Relaxed structures: Mg5STe4

In Mg5STe4, a fraction x of the S atoms was replaced by Se. Every composition used one cell of 20 atoms with 2 of these sites, and the atoms and the lattice relaxed.

Mg5STe4 (I-4m2), relaxed in HSE06 (VASP):
{"group": "I-4m2", "cell": {"a": 4.472, "c": 31.085}, "sites": [["Mg", "2a", 0, 0, 0], ["Mg", "4e", 0, 0, 0.2124], ["Mg", "4e", 0, 0, 0.3933], ["S", "2d", 0, 0.5, 0.75], ["Te", "4f", 0, 0.5, 0.1597], ["Te", "4f", 0, 0.5, 0.5533]]}

Mg5STe4 (I-4m2), relaxed in PBEsol (VASP):
{"group": "I-4m2", "cell": {"a": 4.475, "c": 30.784}, "sites": [["Mg", "2a", 0, 0, 0], ["Mg", "4e", 0, 0, 0.2131], ["Mg", "4e", 0, 0, 0.3929], ["S", "2d", 0, 0.5, 0.75], ["Te", "4f", 0, 0.5, 0.1603], ["Te", "4f", 0, 0.5, 0.5535]]}

Mg10SeSTe8 (C222), relaxed in r2SCAN (VASP):
{"group": "C222", "cell": {"a": 6.348, "b": 31.357, "c": 6.348}, "sites": [["Mg", "4k", 0.25, 0.25, 0.7518], ["Mg", "8l", 0.2428, 0.0401, 0.7573], ["Mg", "8l", 0.2485, 0.3553, 0.2518], ["S", "2a", 0, 0, 0], ["Se", "2c", 0, 0.5, 0.5], ["Te", "4g", 0, 0.1969, 0], ["Te", "4g", 0, 0.4077, 0], ["Te", "4h", 0, 0.0922, 0.5], ["Te", "4h", 0, 0.3023, 0.5]]}

Mg5SeTe4 (I-4m2), relaxed in HSE06 (VASP):
{"group": "I-4m2", "cell": {"a": 4.5, "c": 31.644}, "sites": [["Mg", "2a", 0, 0, 0], ["Mg", "4e", 0, 0, 0.2074], ["Mg", "4e", 0, 0, 0.396], ["Se", "2d", 0, 0.5, 0.75], ["Te", "4f", 0, 0.5, 0.1558], ["Te", "4f", 0, 0.5, 0.552]]}

Mg5SeTe4 (I-4m2), relaxed in PBEsol (VASP):
{"group": "I-4m2", "cell": {"a": 4.494, "c": 31.498}, "sites": [["Mg", "2a", 0, 0, 0], ["Mg", "4e", 0, 0, 0.2076], ["Mg", "4e", 0, 0, 0.3959], ["Se", "2d", 0, 0.5, 0.75], ["Te", "4f", 0, 0.5, 0.1559], ["Te", "4f", 0, 0.5, 0.552]]}
